Relaxed structures from a DFT study of an adatom of Sc on free-standing monolayer 2H-WS2

They can include metastable forms and reference structures, such as a clean host or a free molecule. Learned potentials proposed many of the starting structures, and made any amorphous part.

A slab (S72ScW36, charge -2, net moment 5 μB), relaxed in r2SCAN+rVV10:
109
Lattice="19.0199 0 0 -9.5099 16.4717 0 0 0 19" pbc="T T F"
S 3.172 1.831 7.045
S 6.339 1.83 7.048
S 9.51 1.829 7.045
S 12.68 1.83 7.049
S 15.848 1.83 7.047
S 1.586 4.578 7.05
S 4.754 4.573 7.05
S 7.924 4.574 7.046
S 11.094 4.575 7.046
S 14.264 4.573 7.049
S -3.17 7.32 7.048
S 3.169 7.321 7.048
S 6.339 7.32 7.045
S 9.509 7.32 7.045
S 12.68 7.32 7.045
S -4.755 10.065 7.048
S -1.585 10.065 7.048
S 1.584 10.065 7.048
S 4.754 10.065 7.048
S 7.925 10.066 7.05
S 11.094 10.065 7.048
S -6.339 12.808 7.049
S -3.173 12.811 7.05
S 0 12.81 7.047
S 6.337 12.807 7.049
S 9.509 12.807 7.045
S -4.752 15.555 7.049
S -1.586 15.555 7.048
S 1.584 15.555 7.048
S 0 1.831 7.067
S -1.587 4.578 7.05
S -0.001 7.317 7.051
S 3.172 12.811 7.05
S -7.925 15.555 7.068
S 4.751 15.556 7.05
S 7.923 15.554 7.067
W 3.185 0.01 8.612
W 6.34 0 8.607
W 9.51 0.001 8.605
W 12.675 0 8.607
W 15.836 0.007 8.613
W 19.017 0.001 8.613
W 4.754 2.742 8.608
W 7.927 2.745 8.604
W 11.092 2.744 8.604
W 14.265 2.744 8.609
W 1.601 2.752 8.613
W 17.421 2.752 8.613
W 0 5.489 8.61
W 3.169 5.493 8.607
W 6.342 5.492 8.605
W 9.508 5.491 8.603
W 12.679 5.491 8.605
W 15.846 5.493 8.607
W -1.584 8.236 8.607
W 1.584 8.235 8.607
W 4.756 8.234 8.605
W 7.924 8.232 8.604
W 11.095 8.233 8.604
W 14.263 8.233 8.605
W -3.168 10.981 8.606
W -0.002 10.981 8.606
W 3.169 10.981 8.606
W 6.336 10.978 8.607
W 9.511 10.981 8.608
W 12.679 10.979 8.607
W -4.756 13.726 8.609
W -1.585 13.723 8.606
W 1.584 13.724 8.606
W 4.755 13.725 8.61
W 7.926 13.708 8.612
W 11.092 13.707 8.611
S 0 1.848 10.187
S 3.175 1.832 10.177
S 6.344 1.831 10.164
S 9.51 1.83 10.163
S 12.675 1.831 10.165
S 15.844 1.832 10.177
S -1.591 4.584 10.172
S 1.59 4.584 10.172
S 4.758 4.576 10.164
S 7.925 4.575 10.162
S 11.093 4.576 10.162
S 14.261 4.577 10.165
S -3.172 7.323 10.164
S -0.001 7.321 10.165
S 3.171 7.323 10.164
S 6.34 7.319 10.164
S 9.509 7.319 10.162
S 12.679 7.319 10.163
S -4.755 10.064 10.163
S -1.585 10.066 10.165
S 1.583 10.066 10.164
S 4.753 10.063 10.164
S 7.924 10.061 10.163
S 11.095 10.06 10.164
S -6.336 12.802 10.17
S -3.17 12.81 10.164
S -0.001 12.81 10.165
S 3.168 12.81 10.165
S 6.334 12.801 10.171
S 9.51 12.803 10.177
S -7.91 15.547 10.184
S 7.909 15.545 10.186
S -4.745 15.556 10.171
S -1.584 15.555 10.163
S 1.581 15.555 10.164
S 4.743 15.556 10.171
Sc 19.014 0.001 11.955

A slab (S72ScW36, charge -2, net moment 3 μB), relaxed in r2SCAN+rVV10:
109
Lattice="19.0199 0 0 -9.5099 16.4717 0 0 0 19" pbc="T T F"
S 3.166 1.823 7.226
S 6.339 1.824 7.201
S 9.512 1.824 7.2
S 12.685 1.823 7.226
S 1.574 4.568 7.225
S 4.75 4.572 7.195
S 7.925 4.571 7.184
S 11.101 4.573 7.195
S 14.277 4.568 7.225
S -3.163 7.306 7.221
S -0.006 7.306 7.221
S 3.163 7.319 7.198
S 6.338 7.321 7.183
S 9.513 7.321 7.182
S 12.687 7.319 7.197
S -4.753 10.07 7.206
S -1.584 10.061 7.209
S 1.585 10.07 7.206
S 4.75 10.07 7.195
S 7.926 10.069 7.189
S 11.101 10.07 7.195
S -6.353 12.829 7.22
S -3.174 12.816 7.211
S 0.005 12.816 7.211
S 3.184 12.829 7.22
S 6.338 12.819 7.222
S 9.513 12.818 7.222
S -4.77 15.56 7.218
S -1.584 15.554 7.209
S 1.602 15.56 7.218
S -0.015 1.825 7.316
S 15.866 1.825 7.316
S -1.585 4.527 7.284
S 7.926 15.54 7.268
S -7.986 15.6 7.3
S 4.817 15.601 7.3
W 6.347 5.492 8.745
W 9.504 5.492 8.745
W 4.756 8.236 8.749
W 7.925 8.23 8.743
W 11.095 8.236 8.749
W 3.189 0.013 8.801
W 12.662 0.013 8.801
W 4.764 2.747 8.765
W 7.926 2.747 8.752
W 11.087 2.747 8.765
W 1.627 2.762 8.798
W 14.224 2.762 8.798
W 0.01 5.492 8.803
W 3.171 5.495 8.764
W 12.68 5.495 8.764
W 15.841 5.492 8.803
W -4.754 8.237 8.765
W -1.584 8.237 8.777
W 1.585 8.237 8.765
W -6.342 10.984 8.765
W -3.165 10.982 8.767
W -0.003 10.982 8.767
W 3.174 10.985 8.765
W 6.336 10.969 8.76
W 9.515 10.969 8.76
W -4.756 13.731 8.778
W -1.584 13.724 8.769
W 1.588 13.731 8.778
W 4.764 13.718 8.798
W 7.926 13.687 8.795
W 11.087 13.717 8.799
W -3.173 16.468 8.769
W 0.004 16.468 8.769
W 15.957 0.009 8.88
W 18.915 0.009 8.88
W 17.436 2.73 8.892
S 6.353 1.835 10.322
S 9.498 1.835 10.322
S 4.77 4.586 10.316
S 7.925 4.58 10.307
S 11.081 4.586 10.316
S -3.175 7.339 10.342
S 0.006 7.339 10.342
S 3.179 7.327 10.318
S 6.344 7.32 10.304
S 9.507 7.32 10.304
S 12.672 7.327 10.318
S 7.925 10.047 10.314
S -4.757 10.069 10.324
S -1.584 10.07 10.331
S 1.588 10.069 10.324
S 4.753 10.054 10.318
S 11.098 10.054 10.318
S -6.334 12.803 10.341
S -3.167 12.81 10.331
S -0.001 12.81 10.33
S 3.166 12.803 10.34
S 6.329 12.766 10.349
S 9.522 12.766 10.35
S -4.74 15.552 10.349
S -1.584 15.555 10.329
S 1.572 15.552 10.349
S 3.215 1.84 10.356
S 12.636 1.84 10.356
S -1.584 4.612 10.391
S 1.615 4.604 10.355
S 14.236 4.603 10.355
S -7.925 15.559 10.367
S 4.757 15.559 10.367
S 0.119 1.928 10.521
S 15.732 1.929 10.523
S 7.926 15.37 10.541
Sc 17.436 0.89 11.818

A slab (S72ScW36, charge -2, net moment 1 μB), relaxed in r2SCAN+rVV10:
109
Lattice="19.0199 0 0 -9.5099 16.4717 0 0 0 19" pbc="T T F"
S 3.182 1.837 7.152
S 6.354 1.834 7.163
S 9.527 1.834 7.187
S 12.695 1.84 7.226
S -0.008 1.851 7.173
S -1.607 4.539 7.214
S 1.582 4.586 7.169
S 4.765 4.585 7.163
S 7.941 4.584 7.18
S 11.111 4.584 7.204
S 14.275 4.561 7.215
S -3.176 7.31 7.205
S -0.011 7.313 7.184
S 3.173 7.331 7.174
S 6.352 7.333 7.187
S 9.526 7.329 7.204
S 12.684 7.322 7.212
S -4.767 10.065 7.205
S -1.592 10.061 7.188
S 1.588 10.072 7.187
S 4.759 10.084 7.192
S 7.942 10.073 7.227
S 11.088 10.081 7.215
S -6.382 12.809 7.214
S -3.181 12.804 7.184
S 0.007 12.809 7.187
S 3.205 12.831 7.219
S -7.91 15.539 7.172
S -4.746 15.548 7.168
S -1.574 15.553 7.173
S 1.603 15.55 7.191
S 7.956 15.574 7.19
S 15.837 1.714 7.325
S 6.405 12.852 7.319
S 9.403 12.857 7.325
S 4.823 15.592 7.318
W 0.028 0.014 8.696
W 3.191 0.019 8.721
W 6.348 0.003 8.727
W 7.928 2.748 8.735
W 1.612 2.752 8.722
W 4.769 2.753 8.722
W -0.003 5.481 8.747
W 3.177 5.495 8.727
W 6.345 5.491 8.736
W 1.582 8.232 8.739
W 4.751 8.243 8.744
W -0.006 10.977 8.746
W -4.764 13.727 8.746
W -1.589 13.725 8.739
W 0.005 16.464 8.744
W 12.636 0.021 8.788
W 17.442 2.716 8.784
W 11.098 2.754 8.765
W 14.242 2.769 8.809
W 9.517 5.494 8.757
W 12.695 5.493 8.776
W 15.845 5.487 8.778
W -4.751 8.238 8.77
W -1.587 8.234 8.754
W 7.935 8.233 8.765
W 11.105 8.246 8.776
W 6.337 10.931 8.788
W 9.52 10.949 8.81
W -3.172 10.979 8.754
W 3.169 10.981 8.762
W 12.675 10.977 8.778
W 1.585 13.725 8.761
W 4.75 13.723 8.834
W 11.075 13.747 8.783
W 7.856 13.935 8.944
W 6.485 16.307 8.943
S 0.043 1.837 10.307
S 3.195 1.844 10.29
S 6.343 1.833 10.289
S 9.499 1.83 10.308
S 12.657 1.844 10.347
S -1.576 4.569 10.327
S 1.601 4.578 10.292
S 4.76 4.576 10.289
S 7.922 4.573 10.303
S 11.091 4.582 10.328
S -3.161 7.326 10.33
S 0.003 7.314 10.307
S 3.169 7.316 10.297
S 6.335 7.311 10.308
S 9.515 7.313 10.328
S 12.686 7.324 10.336
S 4.732 10.044 10.335
S 7.926 10.039 10.347
S -4.745 10.07 10.33
S -1.585 10.066 10.313
S 1.575 10.057 10.307
S -6.34 12.821 10.326
S -3.174 12.817 10.306
S -0.013 12.806 10.307
S 3.144 12.796 10.349
S 1.555 15.547 10.334
S -7.896 15.589 10.306
S -4.744 15.568 10.292
S -1.589 15.557 10.296
S 15.848 1.804 10.377
S 14.268 4.594 10.364
S 11.113 10.059 10.364
S 6.299 12.729 10.393
S 9.488 12.823 10.378
S 4.663 15.562 10.393
S 7.451 15.284 11.112
Sc 9.335 16.368 11.848

A slab (S72ScW36, charge -1, net moment 4 μB), relaxed in HSE06:
109
Lattice="18.9535 0 0 -9.4768 16.4142 0 0 0 19" pbc="T T F"
S 3.162 1.825 7.045
S 6.318 1.824 7.048
S 9.477 1.824 7.045
S 12.636 1.824 7.047
S 15.793 1.825 7.044
S -1.581 4.56 7.049
S 1.582 4.559 7.05
S 4.739 4.559 7.047
S 7.897 4.559 7.044
S 11.057 4.559 7.044
S 14.215 4.56 7.047
S -3.158 7.296 7.046
S 0 7.293 7.05
S 3.158 7.295 7.046
S 6.318 7.295 7.045
S 9.476 7.295 7.044
S 12.635 7.295 7.045
S -4.738 10.032 7.046
S -1.58 10.031 7.047
S 1.58 10.031 7.047
S 4.737 10.032 7.046
S 7.897 10.03 7.047
S 11.056 10.031 7.047
S -6.319 12.764 7.05
S 0 12.767 7.047
S 3.161 12.768 7.05
S 6.318 12.765 7.049
S 9.476 12.764 7.045
S -4.738 15.504 7.05
S -1.58 15.501 7.047
S 1.58 15.502 7.046
S 4.738 15.504 7.05
S 0 1.821 7.064
S -3.161 12.768 7.05
S -7.899 15.504 7.064
S 7.9 15.503 7.064
W 0 0 8.617
W 3.167 0.011 8.607
W 6.321 0.001 8.603
W 9.477 0 8.601
W 12.633 0.001 8.603
W 15.788 0.012 8.607
W 1.594 2.736 8.607
W 4.739 2.736 8.604
W 7.899 2.737 8.601
W 11.055 2.737 8.601
W 14.215 2.736 8.604
W 17.361 2.737 8.607
W -3.161 5.474 8.602
W 0 5.469 8.606
W 3.162 5.473 8.603
W 6.32 5.472 8.601
W 9.477 5.471 8.599
W 12.634 5.472 8.6
W -4.739 8.207 8.601
W -1.58 8.208 8.603
W 1.58 8.208 8.603
W 4.739 8.207 8.601
W 7.898 8.205 8.6
W 11.055 8.205 8.6
W -6.317 10.939 8.603
W -3.159 10.942 8.603
W 0 10.943 8.603
W 3.158 10.942 8.603
W 6.317 10.939 8.602
W 9.476 10.941 8.604
W -4.741 13.68 8.606
W -1.579 13.678 8.603
W 1.579 13.678 8.603
W 4.741 13.68 8.606
W 7.902 13.666 8.607
W 11.05 13.666 8.607
S -0.001 1.839 10.187
S 3.163 1.826 10.172
S 6.323 1.825 10.158
S 9.477 1.825 10.156
S 12.632 1.825 10.158
S 15.792 1.826 10.172
S -1.586 4.565 10.162
S 1.586 4.565 10.162
S 4.742 4.563 10.158
S 7.898 4.56 10.156
S 11.056 4.56 10.156
S 14.212 4.563 10.158
S -3.159 7.297 10.157
S 0 7.296 10.157
S 3.159 7.296 10.158
S 6.319 7.294 10.156
S 9.476 7.294 10.156
S 12.634 7.294 10.156
S -4.738 10.03 10.158
S -1.579 10.031 10.159
S 1.579 10.031 10.159
S 4.737 10.03 10.157
S 7.896 10.026 10.158
S 11.057 10.026 10.158
S -6.316 12.758 10.162
S -3.158 12.766 10.158
S 0 12.767 10.159
S 3.158 12.766 10.158
S 6.316 12.758 10.162
S 9.476 12.762 10.171
S -7.884 15.495 10.186
S -4.73 15.505 10.162
S -1.578 15.502 10.158
S 1.579 15.502 10.158
S 4.731 15.505 10.162
S 7.884 15.494 10.186
Sc -0.001 0.002 11.956

A slab (S72ScW36, charge +2, net moment 1 μB), relaxed in rev-vdW-DF2:
109
Lattice="19.0394 0 0 -9.5197 16.4886 0 0 0 19" pbc="T T F"
S 0 1.827 7.14
S 3.177 1.836 7.107
S 6.345 1.837 7.092
S 9.52 1.836 7.083
S 12.694 1.837 7.092
S 15.863 1.836 7.107
S -1.589 4.574 7.106
S 1.589 4.574 7.106
S 4.762 4.579 7.094
S 7.934 4.582 7.083
S 11.106 4.582 7.083
S 14.278 4.579 7.094
S -3.175 7.326 7.089
S 0 7.321 7.093
S 3.175 7.326 7.089
S 6.349 7.328 7.086
S 9.52 7.329 7.086
S 12.69 7.328 7.086
S -4.764 10.077 7.09
S -1.589 10.076 7.085
S 1.589 10.076 7.085
S 4.764 10.077 7.09
S 7.937 10.077 7.098
S 11.102 10.077 7.098
S -6.357 12.825 7.109
S -3.181 12.829 7.091
S 0 12.827 7.083
S 3.181 12.829 7.091
S 6.357 12.825 7.109
S 9.52 12.824 7.117
S -7.935 15.572 7.14
S -4.765 15.58 7.104
S -1.588 15.576 7.085
S 1.588 15.576 7.085
S 4.765 15.58 7.104
S 7.935 15.572 7.14
W 0 -0.001 8.709
W 3.189 0.021 8.694
W 6.354 0.005 8.67
W 9.52 0.004 8.66
W 12.685 0.005 8.67
W 15.85 0.02 8.694
W 1.609 2.752 8.696
W 4.768 2.754 8.681
W 7.937 2.753 8.663
W 11.103 2.753 8.663
W 14.271 2.754 8.681
W 17.43 2.752 8.697
W 0 5.494 8.679
W 3.18 5.5 8.673
W 6.351 5.498 8.665
W 9.52 5.497 8.661
W 12.688 5.498 8.665
W 15.86 5.5 8.673
W -1.588 8.244 8.664
W 1.588 8.244 8.664
W 4.762 8.243 8.664
W 7.935 8.24 8.667
W 11.105 8.24 8.667
W 14.277 8.243 8.664
W -3.174 10.992 8.664
W 0 10.993 8.659
W 3.174 10.992 8.663
W 6.347 10.985 8.676
W 9.52 10.983 8.686
W 12.693 10.985 8.676
W -4.762 13.742 8.678
W -1.586 13.743 8.661
W 1.586 13.743 8.661
W 4.762 13.742 8.677
W 7.934 13.719 8.704
W 11.105 13.72 8.704
S 6.363 1.837 10.247
S 9.52 1.835 10.239
S 12.676 1.837 10.247
S 4.771 4.592 10.249
S 7.938 4.583 10.24
S 11.102 4.583 10.24
S 14.268 4.592 10.249
S -3.176 7.336 10.243
S 0 7.336 10.243
S 3.176 7.336 10.243
S 6.348 7.327 10.242
S 9.52 7.323 10.242
S 12.692 7.327 10.242
S -4.753 10.07 10.244
S -1.585 10.078 10.237
S 1.585 10.078 10.237
S 4.753 10.07 10.244
S -3.166 12.822 10.242
S 0 12.824 10.235
S 3.166 12.822 10.242
S -1.578 15.573 10.24
S 1.578 15.573 10.24
S 3.197 1.847 10.273
S 15.843 1.847 10.273
S 0 1.869 10.282
S -1.598 4.601 10.257
S 1.598 4.601 10.257
S 7.928 10.06 10.253
S 11.111 10.06 10.253
S -6.328 12.803 10.262
S 6.328 12.803 10.262
S 9.52 12.797 10.278
S -7.887 15.553 10.277
S -4.734 15.574 10.254
S 4.733 15.574 10.254
S 7.887 15.553 10.277
Sc 0 0.018 11.917

A slab (S72ScW36, charge +1, net moment 2 μB), relaxed in rev-vdW-DF2:
109
Lattice="19.0394 0 0 -9.5197 16.4886 0 0 0 19" pbc="T T F"
S 0 1.839 7.104
S 3.178 1.835 7.087
S 6.346 1.834 7.09
S 9.519 1.833 7.086
S 12.693 1.834 7.089
S 15.861 1.835 7.087
S -1.59 4.584 7.09
S 1.589 4.584 7.09
S 4.761 4.579 7.09
S 7.933 4.58 7.085
S 11.105 4.58 7.085
S 14.278 4.579 7.089
S -3.175 7.328 7.087
S 0 7.325 7.09
S 3.174 7.328 7.087
S 6.348 7.328 7.086
S 9.519 7.328 7.085
S 12.691 7.327 7.086
S -4.761 10.075 7.087
S -1.587 10.076 7.086
S 1.587 10.076 7.086
S 4.76 10.075 7.087
S 7.935 10.076 7.09
S 11.104 10.076 7.09
S -6.344 12.82 7.09
S -3.176 12.826 7.09
S 0 12.825 7.086
S 3.175 12.826 7.09
S 6.344 12.82 7.09
S 9.52 12.819 7.088
S -7.927 15.569 7.104
S -4.755 15.573 7.09
S -1.586 15.573 7.087
S 1.585 15.573 7.086
S 4.754 15.573 7.09
S 7.927 15.569 7.104
W 0 0 8.657
W 3.188 0.01 8.67
W 6.351 0.001 8.665
W 9.519 0.002 8.662
W 12.688 0.001 8.665
W 15.85 0.01 8.67
W 4.762 2.749 8.67
W 14.277 2.749 8.67
W 1.603 2.756 8.67
W 7.934 2.75 8.663
W 11.104 2.75 8.663
W 17.436 2.756 8.67
W 0 5.494 8.667
W 3.177 5.5 8.665
W 6.349 5.496 8.663
W 9.519 5.496 8.662
W 12.69 5.496 8.663
W 15.862 5.499 8.665
W -1.588 8.245 8.663
W 1.587 8.245 8.663
W 4.761 8.243 8.662
W 7.934 8.242 8.663
W 11.105 8.242 8.663
W 14.278 8.243 8.662
W -3.174 10.991 8.663
W 0 10.992 8.662
W 3.173 10.991 8.663
W 6.345 10.988 8.665
W 9.52 10.99 8.671
W 12.694 10.987 8.665
W -4.762 13.741 8.667
W -1.586 13.741 8.663
W 1.585 13.741 8.663
W 4.761 13.741 8.667
W 7.934 13.722 8.671
W 11.105 13.722 8.671
S 6.353 1.833 10.242
S 9.519 1.833 10.239
S 12.686 1.833 10.241
S -1.594 4.591 10.245
S 1.594 4.592 10.245
S 4.764 4.585 10.242
S 7.935 4.581 10.239
S 11.104 4.581 10.239
S 14.275 4.585 10.242
S -3.175 7.332 10.239
S 0 7.33 10.239
S 3.175 7.332 10.239
S 6.347 7.328 10.239
S 9.519 7.326 10.239
S 12.692 7.327 10.239
S -4.758 10.073 10.239
S -1.586 10.077 10.239
S 1.585 10.077 10.239
S 4.757 10.073 10.239
S 7.931 10.07 10.242
S 11.108 10.07 10.242
S -6.34 12.812 10.245
S -3.171 12.823 10.239
S 0 12.823 10.239
S 3.171 12.823 10.239
S 6.34 12.812 10.245
S -4.746 15.573 10.245
S -1.583 15.572 10.239
S 1.582 15.572 10.239
S 4.746 15.573 10.245
S 3.179 1.836 10.251
S 15.859 1.835 10.251
S -0.001 1.851 10.252
S 9.52 12.817 10.252
S -7.916 15.563 10.251
S 7.916 15.563 10.252
Sc 0 -0.001 11.915

A slab (S72ScW36, net moment 3 μB), relaxed in rev-vdW-DF2:
109
Lattice="19.0394 0 0 -9.5197 16.4886 0 0 0 19" pbc="T T F"
S 3.176 1.833 7.049
S 9.52 1.832 7.049
S 15.864 1.833 7.049
S 7.934 4.58 7.047
S 11.106 4.58 7.047
S 6.347 7.328 7.048
S 9.52 7.328 7.047
S 12.693 7.328 7.048
S 9.52 12.822 7.049
S 0 1.821 7.074
S 6.345 1.834 7.052
S 12.695 1.834 7.052
S -1.588 4.577 7.056
S 1.588 4.577 7.056
S 4.761 4.577 7.052
S 14.279 4.577 7.052
S -3.173 7.327 7.051
S 0 7.322 7.055
S 3.173 7.327 7.05
S -4.76 10.077 7.05
S -1.587 10.076 7.051
S 1.587 10.076 7.051
S 4.761 10.077 7.05
S 7.936 10.077 7.052
S 11.104 10.077 7.052
S -6.35 12.825 7.056
S -3.178 12.827 7.055
S 0 12.825 7.051
S 3.179 12.828 7.055
S 6.35 12.825 7.056
S -7.942 15.578 7.073
S -4.762 15.576 7.056
S -1.587 15.573 7.051
S 1.588 15.573 7.051
S 4.762 15.575 7.056
S 7.942 15.578 7.074
W 3.178 0.015 8.635
W 6.35 0.002 8.628
W 9.52 0.001 8.625
W 12.69 0.003 8.628
W 15.862 0.014 8.635
W 1.601 2.744 8.635
W 4.76 2.748 8.63
W 14.28 2.748 8.631
W 17.438 2.745 8.635
W 7.935 2.75 8.625
W 11.105 2.75 8.625
W 0 5.489 8.632
W 3.177 5.498 8.628
W 6.349 5.496 8.624
W 9.52 5.496 8.623
W 12.691 5.496 8.625
W 15.863 5.498 8.628
W -4.76 8.244 8.625
W -1.587 8.244 8.627
W 1.587 8.244 8.627
W 4.761 8.244 8.625
W 7.934 8.242 8.624
W 11.105 8.242 8.624
W -3.173 10.992 8.627
W 0 10.992 8.626
W 3.173 10.992 8.627
W 6.347 10.988 8.628
W 9.52 10.992 8.63
W 12.692 10.988 8.628
W -4.766 13.744 8.632
W -1.586 13.741 8.627
W 1.586 13.741 8.627
W 4.766 13.744 8.632
W 7.944 13.729 8.635
W 11.096 13.729 8.635
W 0 0 8.655
S 3.179 1.835 10.224
S 6.351 1.835 10.204
S 9.52 1.833 10.201
S 12.688 1.835 10.204
S 15.861 1.835 10.224
S 0 1.854 10.247
S -1.595 4.586 10.209
S 1.595 4.586 10.209
S 4.765 4.583 10.204
S 7.935 4.581 10.2
S 11.104 4.581 10.2
S 14.275 4.583 10.204
S -3.175 7.33 10.202
S 0 7.327 10.202
S 3.175 7.33 10.202
S 6.348 7.327 10.201
S 9.52 7.326 10.2
S 12.692 7.328 10.201
S -4.759 10.074 10.202
S -1.586 10.077 10.203
S 1.586 10.077 10.203
S 4.759 10.074 10.202
S 7.933 10.071 10.204
S 11.106 10.071 10.203
S -6.345 12.814 10.209
S -3.174 12.825 10.202
S 0 12.824 10.203
S 3.174 12.825 10.202
S 6.345 12.814 10.209
S 9.52 12.818 10.224
S -7.914 15.561 10.246
S -4.75 15.576 10.209
S -1.584 15.573 10.202
S 1.585 15.573 10.202
S 4.751 15.576 10.209
S 7.914 15.561 10.246
Sc 0.003 -0.002 11.953

A slab (S72ScW36, charge -1), relaxed in rev-vdW-DF2:
109
Lattice="19.0394 0 0 -9.5197 16.4886 0 0 0 19" pbc="T T F"
S 0.009 1.837 7.349
S 3.168 1.824 7.294
S 6.343 1.827 7.271
S 9.523 1.827 7.272
S 12.699 1.825 7.295
S -1.588 4.518 7.347
S 1.578 4.579 7.294
S 4.756 4.578 7.264
S 7.933 4.577 7.259
S 11.11 4.578 7.265
S 14.288 4.578 7.295
S -3.169 7.314 7.287
S -0.005 7.314 7.286
S 3.168 7.328 7.271
S 6.344 7.329 7.258
S 9.522 7.329 7.259
S 12.698 7.327 7.272
S -4.758 10.077 7.276
S -1.587 10.071 7.28
S 1.585 10.078 7.275
S 4.758 10.081 7.271
S 7.933 10.08 7.264
S 11.108 10.081 7.272
S -6.357 12.835 7.287
S -3.178 12.827 7.28
S 0.004 12.827 7.28
S 3.184 12.836 7.287
S 6.344 12.833 7.295
S 9.523 12.832 7.295
S -7.987 15.602 7.347
S -4.774 15.575 7.286
S -1.587 15.57 7.276
S 1.601 15.576 7.287
S 4.813 15.603 7.348
S 15.858 1.836 7.352
S 7.934 15.563 7.352
W 7.933 2.748 8.839
W 6.349 5.497 8.834
W 9.517 5.497 8.834
W 4.76 8.244 8.838
W 7.933 8.241 8.834
W 11.106 8.244 8.839
W 3.179 0.006 8.878
W 12.687 0.006 8.879
W 15.935 0.038 8.933
W 18.972 0.04 8.931
W 17.455 2.668 8.931
W 1.628 2.772 8.888
W 4.766 2.753 8.851
W 11.1 2.753 8.852
W 14.239 2.772 8.89
W 0.008 5.498 8.877
W 3.18 5.499 8.85
W 12.686 5.499 8.852
W 15.858 5.498 8.878
W -4.757 8.246 8.853
W -1.587 8.242 8.86
W 1.584 8.246 8.852
W -6.344 10.993 8.853
W -3.173 10.993 8.853
W -0.001 10.993 8.852
W 3.17 10.994 8.852
W 6.347 10.985 8.851
W 9.519 10.984 8.852
W -4.762 13.741 8.861
W -1.587 13.739 8.853
W 1.588 13.741 8.861
W 4.763 13.733 8.879
W 7.934 13.693 8.89
W 11.104 13.732 8.879
W -3.173 16.485 8.853
W 0 16.485 8.853
S 6.356 1.835 10.421
S 9.51 1.835 10.421
S 4.774 4.589 10.423
S 7.933 4.583 10.41
S 11.091 4.588 10.424
S -3.175 7.339 10.442
S 0.002 7.339 10.441
S 3.181 7.335 10.42
S 6.348 7.327 10.409
S 9.517 7.327 10.41
S 12.685 7.335 10.421
S -4.758 10.077 10.429
S -1.587 10.078 10.429
S 1.585 10.077 10.429
S 4.758 10.066 10.42
S 7.933 10.058 10.424
S 11.108 10.066 10.421
S -6.338 12.817 10.442
S -3.172 12.823 10.43
S -0.002 12.823 10.429
S 3.165 12.817 10.442
S -4.75 15.569 10.442
S -1.587 15.571 10.429
S 1.576 15.568 10.442
S 3.217 1.835 10.452
S 12.649 1.835 10.453
S -1.586 4.568 10.453
S 1.612 4.617 10.452
S 14.255 4.616 10.454
S 6.328 12.784 10.453
S 9.539 12.784 10.454
S -7.943 15.578 10.453
S 4.77 15.578 10.454
S 0.171 1.931 10.643
S 15.695 1.931 10.645
S 7.934 15.373 10.648
Sc 17.452 0.916 11.742
